Relaxed point defects in MgAl6GeN8 (P21)

Each is one defect in a periodic cell, named by the atoms that it adds and removes. Nearby atoms may have rearranged, and its site needn't be the most stable one. Unless it was free, the lattice is the bulk crystal's, which may come from another functional.

One N vacancy (Al96Ge16Mg16N127, atomic moments summing to 0.7 μB), loosely relaxed in r2SCAN:
255
Lattice="6.2874 -10.0487 0.0033 6.2874 10.0487 0.0033 0.182 0 21.6941" pbc="T T T"
N 7.02 -8.137 0.395
N 6.994 -3.135 0.386
N 6.895 1.895 0.369
Ge 7.067 5.044 0.444
N 6.989 6.904 0.38
Mg 3.918 -5.03 0.526
Ge 7.094 -4.986 0.461
Mg 10.222 0 0.532
Ge 0.803 0.062 0.47
Ge 7.075 0.054 0.453
Mg 3.935 5.057 0.542
N 4.006 -2.975 0.573
N 10.293 -2.951 0.575
Mg 3.974 0.042 0.557
N 10.294 2.054 0.569
Mg 7.143 -7.529 2.33
N 7.17 -5.453 2.299
Mg 7.151 -2.513 2.308
N 0.884 -0.443 2.294
N 7.168 -0.431 2.291
Mg 7.108 2.511 2.296
N 7.167 4.59 2.287
Mg 7.145 7.52 2.306
Ge 4.029 -2.464 2.383
Ge 10.318 -2.463 2.393
Ge 3.964 2.504 2.385
Ge 10.311 2.559 2.384
N 4.009 -5.624 2.47
N 4.006 -0.589 2.477
N 10.297 -0.598 2.477
N 3.997 4.402 2.47
N 5.492 -8.14 3.323
Al 5.581 -4.986 3.264
Al 8.733 -4.999 3.281
N 2.533 -3.111 3.289
N 5.503 -3.108 3.321
N 8.82 -3.116 3.294
Al 2.434 0.029 3.294
Al 5.586 0.037 3.279
Al 8.731 0.038 3.27
Al 11.871 0.035 3.271
N 5.484 1.904 3.338
N 8.802 1.918 3.278
Al 5.576 5.039 3.261
Al 8.73 5.055 3.268
N 5.5 6.923 3.321
N 2.473 1.898 3.368
Al 5.572 -7.509 5.082
N 5.602 -5.602 5.059
N 8.716 -5.598 5.076
Al 2.458 -2.492 5.068
Al 5.574 -2.485 5.082
Al 8.745 -2.486 5.068
N 2.428 -0.589 5.077
N 5.6 -0.581 5.069
N 8.715 -0.577 5.061
N 11.891 -0.581 5.064
Al 2.447 2.546 5.106
Al 5.563 2.542 5.086
Al 8.737 2.539 5.06
N 5.599 4.445 5.063
N 8.715 4.446 5.06
Al 5.576 7.559 5.078
Al 4.015 -4.999 5.934
N 7.162 -3.09 5.933
Al 4.014 0.027 5.943
Al 10.303 0.027 5.937
N 7.158 1.933 5.931
Al 7.158 5.045 5.948
Al 4.016 5.055 5.94
N 7.161 6.954 5.932
N 7.148 -8.117 5.953
Al 7.156 -4.998 5.953
N 4.014 -3.091 5.97
N 10.301 -3.085 5.973
Al 0.869 0.022 5.954
Al 7.159 0.024 5.951
N 4.01 1.936 5.985
N 10.294 1.938 5.967
Al 7.158 -7.513 7.744
N 4.019 -5.602 7.733
N 7.162 -5.601 7.745
Al 4.018 -2.489 7.748
Al 7.164 -2.489 7.734
N 0.875 -0.581 7.743
N 4.019 -0.578 7.74
N 7.164 -0.578 7.743
N 10.306 -0.576 7.736
Al 7.163 2.534 7.732
Al 10.302 2.536 7.747
N 4.019 4.449 7.739
N 7.163 4.446 7.741
Al 7.164 7.558 7.733
Al 10.306 -2.487 7.751
Al 4.018 2.538 7.757
N 5.588 -8.115 8.621
Al 5.589 -5 8.617
Al 8.735 -5 8.622
N 2.444 -3.092 8.618
N 5.594 -3.09 8.618
N 8.731 -3.09 8.622
Al 2.447 0.023 8.62
Al 5.591 0.024 8.619
Al 8.736 0.024 8.62
Al 11.877 0.024 8.621
N 2.441 1.934 8.623
N 5.595 1.934 8.62
N 8.73 1.934 8.62
Al 5.591 5.048 8.618
Al 8.735 5.047 8.619
N 5.594 6.958 8.618
Al 5.594 -7.513 10.409
N 5.594 -5.603 10.409
N 8.738 -5.603 10.415
Al 2.449 -2.49 10.409
Al 5.596 -2.489 10.41
Al 8.737 -2.489 10.412
N 2.451 -0.579 10.412
N 5.595 -0.579 10.41
N 8.74 -0.579 10.413
N 11.882 -0.58 10.412
Al 2.448 2.535 10.411
Al 5.597 2.535 10.41
Al 8.737 2.535 10.41
N 5.595 4.445 10.41
N 8.739 4.446 10.413
Al 5.596 7.559 10.409
N 7.164 -8.116 11.289
Al 4.025 -5.001 11.287
Al 7.164 -5.001 11.291
N 4.022 -3.09 11.286
N 7.166 -3.091 11.291
N 10.31 -3.091 11.29
Al 0.877 0.022 11.288
Al 4.025 0.023 11.288
Al 7.166 0.023 11.29
Al 10.313 0.023 11.291
N 4.022 1.933 11.285
N 7.168 1.933 11.288
N 10.31 1.933 11.288
Al 4.025 5.047 11.288
Al 7.166 5.047 11.29
N 7.166 6.957 11.291
Al 7.167 -7.512 13.08
N 4.031 -5.602 13.077
N 7.165 -5.602 13.082
Al 4.025 -2.488 13.08
Al 7.169 -2.488 13.083
Al 10.312 -2.489 13.083
N 0.878 -0.578 13.079
N 4.03 -0.578 13.079
N 7.168 -0.578 13.082
N 10.319 -0.579 13.082
Al 4.024 2.536 13.077
Al 7.172 2.536 13.079
Al 10.314 2.537 13.079
N 4.029 4.447 13.078
N 7.168 4.447 13.082
Al 7.168 7.561 13.083
Al 2.454 0.025 13.947
N 5.599 1.934 13.948
Al 8.745 5.051 13.95
N 5.597 -8.114 13.958
Al 5.597 -5.001 13.968
Al 8.742 -4.999 13.951
N 2.453 -3.087 13.961
N 5.596 -3.09 13.959
N 8.74 -3.089 13.965
Al 5.598 0.024 13.965
Al 8.745 0.025 13.95
Al 11.884 0.023 13.972
N 2.45 1.936 13.953
N 8.746 1.936 13.956
Al 5.597 5.048 13.965
N 5.596 6.959 13.959
Al 5.603 -7.512 15.75
N 8.745 -5.598 15.728
N 2.459 -0.574 15.726
N 8.752 -0.575 15.727
Al 2.454 2.541 15.749
Al 5.607 2.536 15.738
N 8.752 4.453 15.726
N 5.599 -5.602 15.77
Al 2.457 -2.481 15.759
Al 5.602 -2.488 15.751
Al 8.744 -2.483 15.763
N 5.601 -0.579 15.765
N 11.888 -0.577 15.774
Al 8.754 2.543 15.75
N 5.6 4.447 15.766
Al 5.601 7.562 15.75
N 7.16 -8.113 16.639
Al 4.016 -4.994 16.631
Al 7.188 -4.996 16.622
N 4.042 -3.087 16.636
N 7.159 -3.091 16.64
N 10.33 -3.089 16.638
Al 0.901 0.029 16.619
Al 4.017 0.028 16.622
Al 7.19 0.03 16.612
Al 10.304 0.028 16.635
N 4.039 1.932 16.602
N 7.174 1.935 16.608
N 10.335 1.936 16.639
Al 4.014 5.054 16.626
Al 7.189 5.06 16.612
N 7.159 6.965 16.64
Al 7.182 -7.496 18.435
N 3.945 -5.618 18.407
N 7.261 -5.623 18.382
Al 4.026 -2.476 18.426
Al 7.179 -2.482 18.437
Al 10.312 -2.483 18.431
N 0.977 -0.599 18.383
N 3.944 -0.599 18.399
N 7.266 -0.609 18.369
N 10.233 -0.602 18.411
Al 4.04 2.546 18.383
Al 7.204 2.561 18.395
Al 10.321 2.552 18.431
N 3.941 4.425 18.397
N 7.27 4.438 18.367
Al 7.178 7.571 18.438
N 2.466 -3.101 19.238
N 8.752 -3.121 19.238
N 2.479 1.919 19.207
N 8.758 1.915 19.217
Ge 8.74 -4.989 19.322
Ge 2.456 0.058 19.303
Ge 8.731 0.052 19.305
N 5.626 2.078 19.276
Ge 8.734 5.076 19.319
N 5.598 -7.964 19.408
Mg 5.615 -5.02 19.389
N 5.588 -2.943 19.405
Mg 5.621 0.011 19.367
Mg 11.902 0.008 19.391
Mg 5.615 5.011 19.382
N 5.588 7.102 19.405
N 8.777 -5.516 21.143
N 2.512 -0.386 21.149
N 8.754 -0.438 21.125
N 8.747 4.547 21.122
Ge 5.689 -7.484 21.244
Mg 2.554 -2.478 21.176
Ge 5.677 -2.471 21.24
Mg 8.835 -2.49 21.168
Mg 2.616 2.485 21.157
Ge 5.551 2.508 21.155
Mg 8.793 2.494 21.17
Ge 5.684 7.586 21.238
N 5.779 -5.638 21.308
N 5.771 -0.619 21.298
N 12.083 -0.612 21.308
N 5.745 4.376 21.301

One N vacancy (Al96Ge16Mg16N127, charge +2, atomic moments summing to 0.5 μB), loosely relaxed in r2SCAN:
255
Lattice="6.2874 -10.0487 0.0033 6.2874 10.0487 0.0033 0.182 0 21.6941" pbc="T T T"
N 6.992 -8.132 0.408
N 7.001 -3.132 0.39
N 6.933 1.891 0.403
N 6.974 6.923 0.394
Mg 3.92 -4.979 0.527
Ge 7.093 -4.983 0.461
Mg 3.929 -0.338 0.539
Ge 7.094 0.028 0.459
Mg 10.223 0.014 0.539
Ge 0.786 0.068 0.469
Mg 3.92 5.077 0.524
Ge 7.089 5.081 0.472
N 10.291 -2.95 0.579
N 3.996 -2.883 0.567
N 10.297 2.063 0.585
Mg 7.129 -7.514 2.328
N 7.18 -5.447 2.298
Mg 7.164 -2.507 2.314
N 0.892 -0.42 2.295
N 7.181 -0.419 2.293
Mg 7.162 2.529 2.325
N 7.175 4.597 2.295
Mg 7.149 7.55 2.318
Ge 4.04 -2.475 2.421
Ge 10.325 -2.445 2.396
Ge 10.324 2.578 2.397
N 4.017 -5.6 2.464
N 4.021 -0.584 2.502
N 10.307 -0.586 2.476
N 4.015 4.421 2.463
Ge 4.027 2.602 2.619
N 5.503 -8.126 3.332
Al 5.589 -4.983 3.279
Al 8.713 -4.966 3.292
N 2.531 -3.101 3.295
N 5.521 -3.103 3.328
N 8.833 -3.104 3.295
Al 2.441 0.012 3.297
Al 5.607 0.013 3.292
Al 8.75 0.047 3.286
Al 11.873 0.049 3.286
N 2.504 1.904 3.319
N 5.53 1.901 3.346
N 8.824 1.926 3.293
Al 5.616 5.083 3.283
Al 8.745 5.065 3.288
N 5.506 6.942 3.324
Al 5.573 -7.501 5.098
N 5.608 -5.597 5.062
N 8.726 -5.601 5.061
Al 2.46 -2.485 5.088
Al 5.585 -2.484 5.102
Al 8.753 -2.477 5.084
N 2.433 -0.576 5.072
N 5.612 -0.576 5.071
N 8.724 -0.572 5.062
N 11.895 -0.575 5.065
Al 8.756 2.546 5.082
Al 2.444 2.552 5.135
Al 5.596 2.55 5.143
N 5.604 4.446 5.055
N 8.721 4.451 5.064
Al 5.58 7.571 5.096
N 7.157 -8.119 5.942
N 7.172 -3.091 5.932
N 7.176 1.93 5.937
N 7.165 6.957 5.933
Al 4.021 -4.994 5.95
Al 7.161 -4.996 5.965
N 4.019 -3.084 5.969
N 10.307 -3.084 5.972
Al 0.871 0.019 5.966
Al 4.022 0.023 5.956
Al 7.172 0.019 5.968
Al 10.309 0.031 5.954
N 4.018 1.938 5.97
N 10.304 1.94 5.976
Al 4.021 5.063 5.953
Al 7.167 5.051 5.964
N 4.021 -5.602 7.735
N 7.166 -5.605 7.742
Al 7.168 -2.492 7.746
N 0.876 -0.582 7.743
N 4.021 -0.579 7.738
N 7.168 -0.582 7.746
N 10.309 -0.579 7.739
N 4.021 4.444 7.733
N 7.164 4.443 7.741
Al 7.164 7.556 7.746
Al 7.161 -7.514 7.756
Al 4.02 -2.49 7.759
Al 10.307 -2.488 7.762
Al 4.019 2.535 7.767
Al 7.17 2.534 7.753
Al 10.307 2.537 7.763
N 5.593 -8.12 8.619
Al 5.592 -5.004 8.626
Al 8.737 -5.004 8.63
N 2.445 -3.095 8.615
N 5.596 -3.095 8.615
N 8.734 -3.096 8.62
Al 2.448 0.018 8.627
Al 5.594 0.018 8.627
Al 8.739 0.019 8.631
Al 11.878 0.019 8.632
N 2.444 1.928 8.616
N 5.597 1.928 8.615
N 8.734 1.929 8.622
Al 5.592 5.045 8.626
Al 8.737 5.045 8.629
N 5.595 6.953 8.616
Al 5.592 -7.52 10.415
N 5.592 -5.611 10.409
N 8.736 -5.612 10.414
Al 2.446 -2.497 10.412
Al 5.594 -2.497 10.413
Al 8.735 -2.497 10.416
N 2.448 -0.587 10.411
N 5.592 -0.587 10.41
N 8.737 -0.587 10.415
N 11.878 -0.588 10.414
Al 2.445 2.528 10.414
Al 5.595 2.528 10.413
Al 8.736 2.529 10.417
N 5.592 4.437 10.409
N 8.736 4.438 10.414
Al 5.593 7.552 10.414
N 7.162 -8.125 11.288
Al 4.022 -5.009 11.289
Al 7.162 -5.01 11.292
N 4.02 -3.1 11.283
N 7.164 -3.101 11.288
N 10.307 -3.1 11.288
Al 0.874 0.014 11.288
Al 4.021 0.014 11.287
Al 7.163 0.014 11.29
Al 10.309 0.014 11.293
N 4.02 1.924 11.281
N 7.164 1.924 11.286
N 10.307 1.925 11.288
Al 4.021 5.039 11.288
Al 7.162 5.039 11.291
N 7.163 6.948 11.289
Al 7.161 -7.521 13.076
N 4.024 -5.611 13.08
N 7.16 -5.612 13.084
Al 4.019 -2.498 13.074
Al 7.164 -2.498 13.077
Al 10.307 -2.497 13.078
N 0.871 -0.588 13.079
N 4.023 -0.588 13.078
N 7.162 -0.588 13.082
N 10.312 -0.588 13.083
Al 4.018 2.527 13.07
Al 7.165 2.528 13.074
Al 10.307 2.529 13.077
N 4.023 4.436 13.079
N 7.16 4.437 13.083
Al 7.162 7.552 13.077
Al 8.736 -5.006 13.943
Al 2.448 0.017 13.937
Al 8.738 0.017 13.942
N 5.592 1.924 13.948
Al 8.736 5.043 13.944
N 5.589 -8.123 13.957
Al 5.59 -5.009 13.961
N 2.446 -3.097 13.959
N 5.591 -3.099 13.956
N 8.735 -3.097 13.963
Al 5.591 0.014 13.954
Al 11.877 0.016 13.962
N 2.446 1.926 13.953
N 8.736 1.927 13.96
Al 5.59 5.041 13.956
N 5.59 6.95 13.958
Al 5.589 -7.516 15.738
N 8.739 -5.604 15.729
Al 2.446 -2.489 15.745
Al 5.593 -2.496 15.737
Al 8.737 -2.488 15.749
N 2.448 -0.58 15.723
N 8.743 -0.58 15.727
Al 2.443 2.536 15.736
Al 5.594 2.532 15.724
Al 8.743 2.537 15.743
N 8.738 4.445 15.731
Al 5.591 7.557 15.738
N 5.589 -5.608 15.772
N 5.591 -0.586 15.763
N 11.875 -0.584 15.771
N 5.589 4.44 15.766
N 7.148 -8.118 16.634
Al 4.005 -4.999 16.619
Al 7.179 -4.998 16.606
N 4.033 -3.094 16.63
N 7.152 -3.094 16.636
N 10.321 -3.091 16.64
Al 0.887 0.025 16.598
Al 4.007 0.02 16.604
Al 7.18 0.018 16.598
Al 10.295 0.026 16.622
N 4.034 1.927 16.61
N 7.152 1.926 16.622
N 10.321 1.933 16.643
Al 4.005 5.054 16.61
Al 7.175 5.053 16.601
N 7.147 6.956 16.638
Al 7.156 -7.495 18.41
N 3.927 -5.619 18.409
N 7.253 -5.623 18.379
Al 4.012 -2.483 18.405
Al 7.177 -2.484 18.416
Al 10.3 -2.473 18.418
N 0.956 -0.598 18.372
N 3.932 -0.604 18.394
N 7.259 -0.607 18.368
N 10.221 -0.595 18.411
Al 4.003 2.554 18.367
Al 7.202 2.556 18.381
Al 10.304 2.552 18.42
N 3.937 4.424 18.398
N 7.243 4.425 18.377
Al 7.163 7.576 18.417
N 2.448 -3.105 19.223
N 8.744 -3.118 19.24
N 2.458 1.913 19.188
N 8.737 1.919 19.233
Ge 8.729 -4.983 19.304
Mg 5.608 -0.025 19.35
Ge 2.436 0.051 19.272
Ge 8.723 0.052 19.298
N 5.579 2.06 19.339
Ge 8.718 5.077 19.304
N 5.581 -7.956 19.413
Mg 5.605 -5.023 19.372
N 5.58 -2.943 19.393
Mg 11.89 0.014 19.382
Mg 5.596 5.056 19.35
N 5.577 7.116 19.408
N 8.777 -5.525 21.139
Mg 2.516 -2.497 21.141
N 2.476 -0.384 21.125
N 8.764 -0.429 21.129
Mg 2.489 2.494 21.087
Ge 5.774 2.588 21.1
N 8.738 4.566 21.132
Ge 5.669 -7.467 21.239
Ge 5.703 -2.482 21.211
Mg 8.84 -2.483 21.161
Mg 8.845 2.513 21.168
Ge 5.67 7.601 21.234
N 5.771 -5.617 21.309
N 5.799 -0.614 21.279
N 12.07 -0.602 21.307
N 5.753 4.401 21.297

One N vacancy (Al96Ge16Mg16N127, charge +3), relaxed in HSE06:
255
Lattice="6.2874 -10.0487 0.0033 6.2874 10.0487 0.0033 0.182 0 21.6941" pbc="T T T"
N 6.974 -8.13 0.42
N 7.002 -3.129 0.387
Ge 7.087 0.024 0.45
N 6.911 1.894 0.401
N 6.965 6.929 0.394
Mg 3.916 -4.957 0.527
Ge 7.09 -4.973 0.465
Mg 3.91 -0.499 0.536
Mg 10.224 0.02 0.543
Ge 0.784 0.075 0.473
Mg 3.914 5.072 0.52
Ge 7.093 5.102 0.478
N 10.3 -2.955 0.584
N 3.993 -2.836 0.566
N 10.308 2.07 0.6
Mg 7.121 -7.504 2.336
N 7.178 -5.436 2.294
Mg 7.161 -2.496 2.316
N 0.895 -0.404 2.293
N 7.173 -0.395 2.281
Mg 7.157 2.542 2.329
N 7.169 4.607 2.287
Mg 7.147 7.563 2.323
Ge 4.039 -2.48 2.445
Ge 10.324 -2.441 2.399
Ge 10.321 2.584 2.407
N 4.014 -5.597 2.461
N 4.017 -0.587 2.508
N 10.304 -0.588 2.476
N 4.014 4.41 2.465
Ge 4.021 2.67 2.88
N 5.495 -8.118 3.335
Al 5.584 -4.981 3.287
Al 8.697 -4.947 3.301
N 2.528 -3.099 3.298
N 5.521 -3.099 3.331
N 8.833 -3.094 3.291
Al 2.439 0.002 3.31
Al 5.601 0.003 3.302
Al 8.749 0.054 3.29
Al 11.868 0.054 3.292
N 2.489 1.903 3.339
N 8.82 1.936 3.29
Al 5.626 5.104 3.294
Al 8.745 5.066 3.296
N 5.501 6.952 3.323
N 5.54 1.901 3.371
Al 5.564 -7.502 5.108
N 5.607 -5.596 5.064
N 8.723 -5.608 5.06
Al 2.457 -2.488 5.101
Al 5.585 -2.487 5.115
Al 8.753 -2.473 5.089
N 2.429 -0.578 5.081
N 5.612 -0.578 5.077
N 8.722 -0.57 5.061
N 11.892 -0.573 5.067
Al 8.757 2.544 5.091
N 5.603 4.439 5.055
N 8.718 4.451 5.066
Al 5.576 7.576 5.102
Al 2.413 2.547 5.187
Al 5.621 2.545 5.196
N 7.174 -3.091 5.935
N 7.159 6.956 5.935
N 7.138 -8.124 5.961
Al 4.019 -4.995 5.959
Al 7.156 -4.994 5.974
N 4.017 -3.087 5.973
N 10.304 -3.088 5.973
Al 0.863 0.013 5.978
Al 4.02 0.015 5.966
Al 7.175 0.013 5.979
Al 10.307 0.031 5.96
N 4.015 1.938 5.972
N 7.19 1.925 5.957
N 10.3 1.939 5.98
Al 4.019 5.062 5.962
Al 7.169 5.053 5.974
N 4.019 -5.606 7.738
N 7.164 -5.609 7.745
N 0.873 -0.587 7.749
N 4.02 -0.581 7.743
N 10.307 -0.583 7.739
N 4.019 4.439 7.734
N 7.162 4.439 7.744
Al 7.15 -7.517 7.774
Al 4.018 -2.493 7.767
Al 7.168 -2.495 7.755
Al 10.306 -2.491 7.767
N 7.167 -0.587 7.75
Al 4.017 2.532 7.782
Al 7.178 2.53 7.772
Al 10.304 2.533 7.771
Al 7.161 7.553 7.755
N 5.586 -8.124 8.627
Al 5.589 -5.005 8.63
Al 8.735 -5.006 8.634
N 2.443 -3.098 8.619
N 5.596 -3.097 8.618
N 8.734 -3.1 8.623
Al 2.445 0.014 8.632
Al 5.594 0.014 8.632
Al 8.739 0.015 8.635
Al 11.874 0.015 8.636
N 2.44 1.925 8.619
N 5.597 1.926 8.617
N 8.737 1.924 8.631
Al 5.591 5.042 8.63
Al 8.737 5.043 8.633
N 5.592 6.949 8.618
Al 5.59 -7.522 10.42
N 5.591 -5.613 10.41
N 8.735 -5.615 10.414
Al 2.445 -2.499 10.416
Al 5.594 -2.499 10.416
Al 8.735 -2.499 10.419
N 2.447 -0.589 10.413
N 5.592 -0.59 10.411
N 8.737 -0.591 10.416
N 11.878 -0.591 10.415
Al 2.444 2.525 10.417
Al 5.594 2.525 10.417
Al 8.737 2.526 10.423
N 5.591 4.433 10.409
N 8.736 4.436 10.415
Al 5.592 7.549 10.416
N 7.161 -8.127 11.288
Al 4.022 -5.01 11.288
Al 7.161 -5.011 11.29
N 4.019 -3.101 11.284
N 7.164 -3.103 11.288
N 10.307 -3.104 11.288
Al 0.872 0.011 11.287
Al 4.021 0.011 11.287
Al 7.163 0.011 11.289
Al 10.309 0.012 11.291
N 4.018 1.921 11.279
N 7.164 1.921 11.285
N 10.307 1.921 11.288
Al 4.021 5.037 11.287
Al 7.162 5.037 11.29
N 7.162 6.946 11.289
Al 7.161 -7.524 13.073
N 4.024 -5.613 13.078
N 7.16 -5.615 13.082
Al 4.019 -2.5 13.073
Al 7.165 -2.501 13.075
Al 10.307 -2.5 13.075
N 0.871 -0.59 13.078
N 4.023 -0.591 13.076
N 7.163 -0.592 13.08
N 10.314 -0.592 13.079
Al 4.018 2.524 13.065
Al 7.166 2.525 13.069
Al 10.31 2.527 13.071
N 4.024 4.433 13.076
N 7.161 4.434 13.081
Al 7.162 7.55 13.076
Al 8.736 -5.01 13.937
Al 2.448 0.013 13.932
Al 5.592 0.01 13.948
Al 8.74 0.012 13.935
N 2.447 1.923 13.948
N 5.591 1.92 13.938
N 8.741 1.922 13.947
Al 8.738 5.041 13.938
N 5.589 -8.126 13.952
Al 5.591 -5.011 13.956
N 2.446 -3.1 13.957
N 5.592 -3.103 13.953
N 8.737 -3.102 13.959
Al 11.877 0.013 13.957
Al 5.591 5.038 13.951
N 5.591 6.947 13.956
Al 5.589 -7.519 15.727
N 8.74 -5.609 15.726
Al 2.448 -2.492 15.739
Al 5.594 -2.501 15.73
Al 8.74 -2.492 15.741
N 2.449 -0.584 15.721
N 8.748 -0.585 15.722
Al 2.445 2.532 15.724
Al 5.594 2.528 15.707
Al 8.752 2.533 15.719
N 8.739 4.441 15.728
Al 5.591 7.556 15.732
N 5.59 -5.611 15.771
N 5.592 -0.592 15.761
N 11.876 -0.585 15.77
N 5.591 4.436 15.765
N 7.146 -8.12 16.622
Al 4.006 -5.004 16.612
Al 7.181 -5.001 16.599
N 4.034 -3.099 16.627
N 7.155 -3.098 16.631
N 10.323 -3.092 16.64
Al 0.888 0.023 16.59
Al 4.008 0.014 16.595
Al 7.185 0.007 16.583
Al 10.295 0.024 16.615
N 4.038 1.923 16.601
N 7.161 1.916 16.585
N 10.321 1.933 16.641
Al 4.006 5.054 16.599
Al 7.178 5.054 16.59
N 7.147 6.955 16.636
Al 4.001 2.564 18.342
Al 7.231 2.552 18.312
Al 7.153 -7.496 18.385
N 3.924 -5.62 18.412
N 7.263 -5.623 18.381
Al 4.011 -2.489 18.396
Al 7.183 -2.486 18.404
Al 10.298 -2.462 18.409
N 0.963 -0.592 18.372
N 3.929 -0.608 18.393
N 7.267 -0.607 18.363
N 10.219 -0.585 18.414
Al 10.307 2.55 18.415
N 3.937 4.428 18.4
N 7.244 4.42 18.378
Al 7.165 7.584 18.406
N 2.445 -3.116 19.216
N 8.747 -3.12 19.24
N 2.464 1.904 19.161
N 8.728 1.92 19.235
Ge 8.733 -4.976 19.294
Ge 2.441 0.047 19.261
Mg 5.61 -0.049 19.337
Ge 8.722 0.051 19.291
N 5.597 2.045 19.301
Mg 5.593 5.103 19.318
Ge 8.719 5.073 19.296
N 5.585 -7.946 19.425
Mg 5.608 -5.025 19.367
N 5.584 -2.939 19.394
Mg 11.893 0.015 19.382
N 5.577 7.141 19.414
Ge 6.022 2.674 20.92
Mg 2.362 2.53 21.01
N 8.77 -5.52 21.137
Mg 2.493 -2.497 21.12
N 2.47 -0.355 21.121
N 8.757 -0.412 21.127
N 8.723 4.566 21.131
Ge 5.659 -7.457 21.248
Ge 5.718 -2.483 21.199
Mg 8.847 -2.474 21.16
Mg 8.891 2.505 21.175
Ge 5.667 7.613 21.235
N 5.773 -5.611 21.316
N 5.799 -0.613 21.276
N 12.075 -0.6 21.316
N 5.754 4.399 21.284
